Relaxed structures from a DFT study of H2 adsorbed on α-cristobalite SiO2(101) with 4.9 single silanols per nm²

They can include metastable forms and reference structures, such as a clean host or a free molecule. Learned potentials proposed many of the starting structures, and made any amorphous part.

A slab (H18O64Si32), relaxed in r2SCAN+rVV10 with the first 40 atoms held:
114
Lattice="12.8567 0 0 -2.0524 12.6918 0 0 0 25" pbc="T T F"
H 7.08 2.814 5
H 3.353 5.987 5
H -0.375 9.16 5
H 8.755 12.333 5
H 1.73 0.184 5.474
H 10.859 3.357 5.474
H 7.132 6.53 5.474
H 3.405 9.703 5.474
O 5.86 1.102 6.332
O 2.133 4.275 6.332
O 11.262 7.448 6.332
O 7.535 10.621 6.332
Si 6.589 2.542 6.355
Si 2.862 5.715 6.355
Si -0.866 8.888 6.355
Si 8.264 12.061 6.355
Si 2.254 0.294 6.843
O 9.267 0.518 6.773
Si 11.383 3.467 6.843
O 5.539 3.691 6.773
Si 7.656 6.64 6.843
O 1.812 6.864 6.773
Si 3.929 9.813 6.843
O 10.941 10.037 6.773
O 0 2.816 6.898
O 9.129 5.989 6.898
O 5.402 9.162 6.898
O 1.675 12.335 6.898
Si 5.232 0.017 7.345
O 2.383 1.84 7.29
Si 1.505 3.19 7.345
O 11.512 5.013 7.29
Si 10.634 6.363 7.345
O 7.785 8.186 7.29
Si 6.907 9.536 7.345
O 4.058 11.358 7.29
O 7.806 2.577 7.414
O 4.078 5.75 7.414
O 0.351 8.923 7.414
O 9.48 12.096 7.414
Si 9.105 1.718 7.854
O 10.407 2.675 7.863
Si 5.378 4.892 7.853
O 6.68 5.848 7.863
Si 1.651 8.065 7.853
O 2.953 9.021 7.863
Si 10.78 11.238 7.853
O -0.775 12.194 7.863
O 5.248 0.661 8.823
O 1.516 3.832 8.824
O 10.65 7.006 8.823
O 6.923 10.178 8.824
O 8.917 1.145 9.353
O 5.189 4.321 9.353
O 1.463 7.493 9.353
O 10.591 10.661 9.351
O 9.175 5.362 10.244
O 5.446 8.535 10.245
O 1.715 11.711 10.241
Si 4.564 0.431 10.261
O 0.038 2.194 10.251
Si 0.835 3.604 10.264
Si 9.966 6.776 10.261
Si 6.24 9.948 10.262
O 3.555 1.648 10.587
O -0.169 4.826 10.592
O 8.955 7.993 10.584
O 5.23 11.165 10.585
Si 9.375 1.367 10.893
Si 5.649 4.542 10.892
Si 1.923 7.72 10.89
Si 11.05 10.886 10.889
O 10.844 0.761 11.161
O 7.119 3.938 11.157
O 3.391 7.111 11.162
O -0.337 10.28 11.157
O -1.69 12.455 11.245
O 9.491 2.936 11.254
O 5.764 6.111 11.257
O 2.04 9.288 11.251
O 5.72 0.448 11.393
Si 12.392 1.142 11.386
O 1.995 3.623 11.392
Si 8.667 4.317 11.383
O 11.123 6.799 11.393
Si 4.94 7.491 11.385
O 7.396 9.968 11.394
Si 1.21 10.666 11.381
Si 3.32 2.763 11.742
Si -0.407 5.943 11.743
Si 8.722 9.107 11.74
Si 4.993 12.279 11.74
O 8.312 0.588 11.833
O 4.589 3.76 11.834
O 0.862 6.942 11.835
O 9.989 10.107 11.832
O 8.907 4.996 12.845
O 5.178 8.172 12.846
O 1.449 11.346 12.842
O -0.223 1.806 12.852
H 0.686 1.772 13.18
O 2.971 2.031 13.155
H 9.811 4.944 13.184
O -0.761 5.228 13.162
H 6.084 8.126 13.183
O 8.372 8.376 13.153
H 2.355 11.303 13.177
O 4.642 11.548 13.152
H 3.362 1.166 13.321
H 8.771 7.516 13.325
H 5.038 10.687 13.324
H -0.298 4.416 13.389
H 2.479 5.501 13.767
H 2.709 4.98 14.246

A slab (H18O64Si32), relaxed in r2SCAN+rVV10 with the first 40 atoms held:
114
Lattice="12.8567 0 0 -2.0524 12.6918 0 0 0 25" pbc="T T F"
H 7.08 2.814 5
H 3.353 5.987 5
H -0.375 9.16 5
H 8.755 12.333 5
H 1.73 0.184 5.474
H 10.859 3.357 5.474
H 7.132 6.53 5.474
H 3.405 9.703 5.474
O 5.86 1.102 6.332
O 2.133 4.275 6.332
O 11.262 7.448 6.332
O 7.535 10.621 6.332
Si 6.589 2.542 6.355
Si 2.862 5.715 6.355
Si -0.866 8.888 6.355
Si 8.264 12.061 6.355
Si 2.254 0.294 6.843
O 9.267 0.518 6.773
Si 11.383 3.467 6.843
O 5.539 3.691 6.773
Si 7.656 6.64 6.843
O 1.812 6.864 6.773
Si 3.929 9.813 6.843
O 10.941 10.037 6.773
O 0 2.816 6.898
O 9.129 5.989 6.898
O 5.402 9.162 6.898
O 1.675 12.335 6.898
Si 5.232 0.017 7.345
O 2.383 1.84 7.29
Si 1.505 3.19 7.345
O 11.512 5.013 7.29
Si 10.634 6.363 7.345
O 7.785 8.186 7.29
Si 6.907 9.536 7.345
O 4.058 11.358 7.29
O 7.806 2.577 7.414
O 4.078 5.75 7.414
O 0.351 8.923 7.414
O 9.48 12.096 7.414
Si 9.105 1.718 7.854
O 10.407 2.675 7.864
Si 5.378 4.892 7.853
O 6.68 5.848 7.863
Si 1.651 8.065 7.853
O 2.953 9.021 7.863
Si 10.78 11.238 7.853
O -0.775 12.194 7.863
O 5.247 0.66 8.823
O 1.517 3.832 8.824
O 10.65 7.005 8.823
O 6.923 10.177 8.824
O 8.917 1.144 9.353
O 5.188 4.32 9.353
O 1.462 7.492 9.352
O 10.592 10.662 9.351
O 0.04 2.192 10.249
O 9.176 5.361 10.245
O 5.447 8.534 10.245
O 1.717 11.709 10.242
Si 4.564 0.429 10.262
Si 0.836 3.603 10.264
Si 9.968 6.775 10.262
Si 6.24 9.947 10.262
O 3.554 1.645 10.589
O -0.17 4.823 10.59
O 8.957 7.992 10.585
O 5.23 11.164 10.585
Si 9.375 1.366 10.892
Si 5.649 4.54 10.892
Si 1.923 7.717 10.89
Si 11.05 10.885 10.89
O 10.844 0.76 11.16
O 7.119 3.936 11.155
O 3.391 7.109 11.159
O -0.337 10.28 11.158
O -1.69 12.455 11.248
O 9.491 2.935 11.254
O 5.764 6.109 11.257
O 2.039 9.285 11.252
O 5.721 0.446 11.393
Si 12.392 1.142 11.386
O 1.995 3.621 11.392
Si 8.667 4.315 11.383
O 11.124 6.797 11.394
Si 4.939 7.489 11.385
O 7.397 9.967 11.394
Si 1.211 10.664 11.382
Si 3.32 2.762 11.742
Si -0.406 5.939 11.743
Si 8.722 9.106 11.741
Si 4.994 12.278 11.741
O 8.313 0.586 11.834
O 4.59 3.758 11.833
O 0.864 6.937 11.835
O 9.99 10.106 11.833
O 8.904 4.994 12.845
O 5.175 8.17 12.847
O 1.451 11.343 12.843
O -0.225 1.811 12.851
H 0.683 1.774 13.182
O 2.971 2.034 13.157
H 9.808 4.944 13.187
O -0.758 5.22 13.16
H 6.079 8.122 13.187
O 8.372 8.375 13.153
H 2.358 11.299 13.178
O 4.642 11.546 13.152
H 3.366 1.172 13.328
H 8.771 7.516 13.327
H 5.04 10.685 13.324
H -0.313 4.394 13.373
H 2.553 5.513 13.725
H 2.817 5.021 14.216

A slab (H18O64Si32), relaxed in r2SCAN+rVV10 with the first 40 atoms held:
114
Lattice="12.8567 0 0 -2.0524 12.6918 0 0 0 25" pbc="T T F"
H 7.08 2.814 5
H 3.353 5.987 5
H -0.375 9.16 5
H 8.755 12.333 5
H 1.73 0.184 5.474
H 10.859 3.357 5.474
H 7.132 6.53 5.474
H 3.405 9.703 5.474
O 5.86 1.102 6.332
O 2.133 4.275 6.332
O 11.262 7.448 6.332
O 7.535 10.621 6.332
Si 6.589 2.542 6.355
Si 2.862 5.715 6.355
Si -0.866 8.888 6.355
Si 8.264 12.061 6.355
Si 2.254 0.294 6.843
O 9.267 0.518 6.773
Si 11.383 3.467 6.843
O 5.539 3.691 6.773
Si 7.656 6.64 6.843
O 1.812 6.864 6.773
Si 3.929 9.813 6.843
O 10.941 10.037 6.773
O 0 2.816 6.898
O 9.129 5.989 6.898
O 5.402 9.162 6.898
O 1.675 12.335 6.898
Si 5.232 0.017 7.345
O 2.383 1.84 7.29
Si 1.505 3.19 7.345
O 11.512 5.013 7.29
Si 10.634 6.363 7.345
O 7.785 8.186 7.29
Si 6.907 9.536 7.345
O 4.058 11.358 7.29
O 7.806 2.577 7.414
O 4.078 5.75 7.414
O 0.351 8.923 7.414
O 9.48 12.096 7.414
Si 9.106 1.719 7.853
O 10.408 2.675 7.864
Si 5.378 4.892 7.853
O 6.679 5.848 7.863
Si 1.651 8.065 7.853
O 2.953 9.021 7.863
Si 10.78 11.238 7.853
O -0.775 12.194 7.863
O 5.25 0.66 8.823
O 1.521 3.83 8.824
O 10.649 7.006 8.823
O 6.92 10.179 8.823
O 8.916 1.147 9.353
O 5.188 4.317 9.351
O 1.462 7.493 9.353
O 10.591 10.667 9.353
O 0.045 2.185 10.246
O 9.174 5.359 10.239
O 5.445 8.536 10.246
O 1.724 11.705 10.241
Si 4.566 0.428 10.26
Si 0.838 3.598 10.263
Si 9.966 6.773 10.261
Si 6.24 9.947 10.263
O 3.554 1.643 10.584
O -0.172 4.816 10.586
O 8.953 7.987 10.587
O 5.232 11.166 10.589
Si 9.376 1.37 10.891
Si 5.647 4.539 10.89
Si 1.921 7.713 10.892
Si 11.051 10.884 10.892
O 10.844 0.762 11.159
O 7.118 3.934 11.154
O 3.39 7.107 11.157
O -0.333 10.283 11.155
O 9.492 2.938 11.256
O 5.764 6.108 11.252
O 2.038 9.281 11.258
O -1.693 12.452 11.261
O 5.723 0.451 11.392
Si 12.393 1.142 11.386
O 1.995 3.618 11.394
Si 8.665 4.318 11.38
O 11.123 6.792 11.392
Si 4.938 7.487 11.384
O 7.399 9.967 11.391
Si 1.215 10.662 11.382
Si 3.32 2.757 11.74
Si -0.408 5.931 11.74
Si 8.722 9.104 11.742
Si 4.995 12.282 11.742
O 8.317 0.589 11.835
O 4.587 3.759 11.832
O 0.859 6.932 11.832
O 9.995 10.097 11.831
O -0.228 1.824 12.847
O 8.902 5.002 12.84
O 5.178 8.161 12.848
O 1.455 11.346 12.842
H 0.676 1.775 13.188
O 2.973 2.025 13.153
H 9.807 4.956 13.178
O -0.759 5.202 13.153
H 6.086 8.122 13.18
O 8.372 8.374 13.155
H 2.36 11.297 13.18
O 4.64 11.56 13.157
H 3.362 1.159 13.318
H -0.364 4.34 13.325
H 8.755 7.505 13.317
H 5.067 10.721 13.357
H 8.104 11.918 13.655
H 8.366 11.452 14.171

A slab (H18O64Si32), relaxed in r2SCAN+rVV10 with the first 40 atoms held:
114
Lattice="12.8567 0 0 -2.0524 12.6918 0 0 0 25" pbc="T T F"
H 7.08 2.814 5
H 3.353 5.987 5
H -0.375 9.16 5
H 8.755 12.333 5
H 1.73 0.184 5.474
H 10.859 3.357 5.474
H 7.132 6.53 5.474
H 3.405 9.703 5.474
O 5.86 1.102 6.332
O 2.133 4.275 6.332
O 11.262 7.448 6.332
O 7.535 10.621 6.332
Si 6.589 2.542 6.355
Si 2.862 5.715 6.355
Si -0.866 8.888 6.355
Si 8.264 12.061 6.355
Si 2.254 0.294 6.843
O 9.267 0.518 6.773
Si 11.383 3.467 6.843
O 5.539 3.691 6.773
Si 7.656 6.64 6.843
O 1.812 6.864 6.773
Si 3.929 9.813 6.843
O 10.941 10.037 6.773
O 0 2.816 6.898
O 9.129 5.989 6.898
O 5.402 9.162 6.898
O 1.675 12.335 6.898
Si 5.232 0.017 7.345
O 2.383 1.84 7.29
Si 1.505 3.19 7.345
O 11.512 5.013 7.29
Si 10.634 6.363 7.345
O 7.785 8.186 7.29
Si 6.907 9.536 7.345
O 4.058 11.358 7.29
O 7.806 2.577 7.414
O 4.078 5.75 7.414
O 0.351 8.923 7.414
O 9.48 12.096 7.414
Si 9.105 1.718 7.854
O 10.407 2.675 7.864
Si 5.378 4.892 7.853
O 6.68 5.848 7.863
Si 1.651 8.065 7.852
O 2.953 9.02 7.863
Si 10.78 11.238 7.853
O -0.775 12.194 7.863
O 5.247 0.66 8.823
O 1.517 3.833 8.823
O 10.65 7.007 8.823
O 6.923 10.178 8.823
O 8.916 1.146 9.353
O 5.189 4.322 9.353
O 1.461 7.493 9.352
O 10.59 10.663 9.352
O 0.033 2.196 10.247
O 9.17 5.366 10.241
O 5.44 8.537 10.241
O 1.71 11.713 10.241
Si 4.559 0.431 10.26
Si 0.832 3.606 10.261
Si 9.963 6.778 10.259
Si 6.236 9.949 10.259
O 3.551 1.65 10.583
O -0.173 4.828 10.584
O 8.953 7.997 10.579
O 5.227 11.168 10.58
Si 9.37 1.37 10.894
Si 5.644 4.544 10.893
Si 1.916 7.72 10.89
Si 11.044 10.89 10.891
O 10.839 0.766 11.164
O 7.115 3.943 11.161
O 3.385 7.113 11.163
O 2.034 9.289 11.25
O -0.343 10.285 11.162
O -1.696 12.459 11.247
O 9.485 2.94 11.253
O 5.757 6.113 11.257
O 5.715 0.448 11.392
Si 12.387 1.147 11.386
O 1.989 3.625 11.391
Si 8.664 4.322 11.383
O 11.118 6.8 11.392
Si 4.934 7.494 11.384
O 7.39 9.967 11.394
Si 1.206 10.668 11.382
Si 3.314 2.764 11.739
Si -0.412 5.941 11.739
Si 8.716 9.107 11.738
Si 4.989 12.279 11.737
O 8.306 0.59 11.833
O 4.585 3.76 11.831
O 0.855 6.942 11.834
O 9.982 10.111 11.832
O -0.226 1.82 12.849
O 8.906 5.006 12.843
O 5.172 8.179 12.843
O 1.451 11.346 12.843
O 8.366 8.372 13.148
O 4.636 11.544 13.147
H 0.684 1.793 13.176
O 2.959 2.034 13.151
H 9.813 4.967 13.176
O -0.767 5.214 13.152
H 6.077 8.129 13.181
H 2.359 11.3 13.174
H 3.367 1.181 13.334
H -0.34 4.373 13.346
H 8.764 7.511 13.318
H 5.037 10.685 13.32
H 2.805 5.556 13.784
H 2.865 5.021 14.297
